Relaxed point defects in BaKTaPdO6 (F-43m)

Each is one defect in a periodic cell, named by the atoms that it adds and removes. Nearby atoms may have rearranged, and its site needn't be the most stable one. Unless it was free, the lattice is the bulk crystal's, which may come from another functional.

One O vacancy (Ba8K8O47Pd8Ta8), relaxed in r2SCAN+rVV10:
79
Lattice="-7.967 7.967 0 7.967 0 7.967 0 7.967 -7.967" pbc="T T T"
Ta -4.003 11.966 -7.963
O 0.084 7.962 -6.032
O -3.987 11.949 -5.985
K -2.027 9.984 -5.95
K -5.978 13.907 -5.94
O -0.009 5.961 -3.988
Ta -4.003 7.971 -3.968
O -2.014 7.962 -3.983
Pd 0.002 7.967 -3.986
O 1.99 7.973 -3.958
Ta 3.964 7.963 -3.999
O -3.987 9.949 -3.985
O -0.018 9.973 -3.987
O -5.997 11.951 -3.984
Pd -3.992 11.951 -3.984
O -1.994 11.951 -3.984
Ta -0.032 11.951 -3.984
O -3.987 13.952 -3.982
O -0.009 3.979 -2.006
K -2.012 6.005 -1.962
Ba 1.995 5.98 -1.987
O -4.084 7.968 -2.025
O 0.032 7.97 -1.998
O 3.98 7.968 -2.007
Ba -2.018 9.917 -1.95
K -5.978 9.994 -2.027
K 1.988 9.958 -1.991
O -3.987 11.952 -1.982
O -0.018 11.954 -2.006
K -2.027 13.917 -2.017
O 0.084 1.935 -0.005
O -2.014 3.984 -0.005
Pd 0.002 3.981 0
O 1.99 4.009 0.006
Ta 3.964 3.968 -0.004
O -4.084 5.942 0.001
O 0.032 5.969 0.003
O 3.98 5.96 0.001
Pd -4.173 7.967 0
O -1.833 7.967 0
Ta 0 7.967 0
O 2.014 7.967 0
Pd 3.942 7.967 0
O 5.969 7.967 0
Ta 7.783 7.967 0
O -4.084 9.992 -0.001
O 0.032 9.965 -0.003
O 3.98 9.974 -0.001
O -2.014 11.95 0.005
O 1.99 11.925 -0.006
Pd 0.002 11.953 0
O 0.084 13.999 0.005
Ba 1.995 2.031 2.031
O -0.018 3.98 2.006
O 3.978 3.987 1.982
Ba 5.932 5.94 2.027
Ba -2.018 6.017 1.95
K 1.988 5.976 1.991
O -4.084 7.966 2.025
O 0.032 7.964 1.998
O 3.98 7.966 2.007
K -2.012 9.929 1.962
Ba 1.995 9.954 1.987
O -0.009 11.955 2.006
O 3.978 1.982 3.987
O 1.963 3.984 3.984
Pd 3.973 3.984 3.984
O 5.98 3.984 3.984
Ta 7.964 3.984 3.984
O -0.018 5.961 3.987
O 3.978 5.985 3.98
O -2.014 7.972 3.983
Pd 0.002 7.967 3.986
O 1.99 7.961 3.958
O -0.009 9.973 3.988
Ba 5.932 2.027 5.94
Ba 1.995 5.936 5.936
O 3.978 3.98 5.985
O 0.084 7.972 6.032
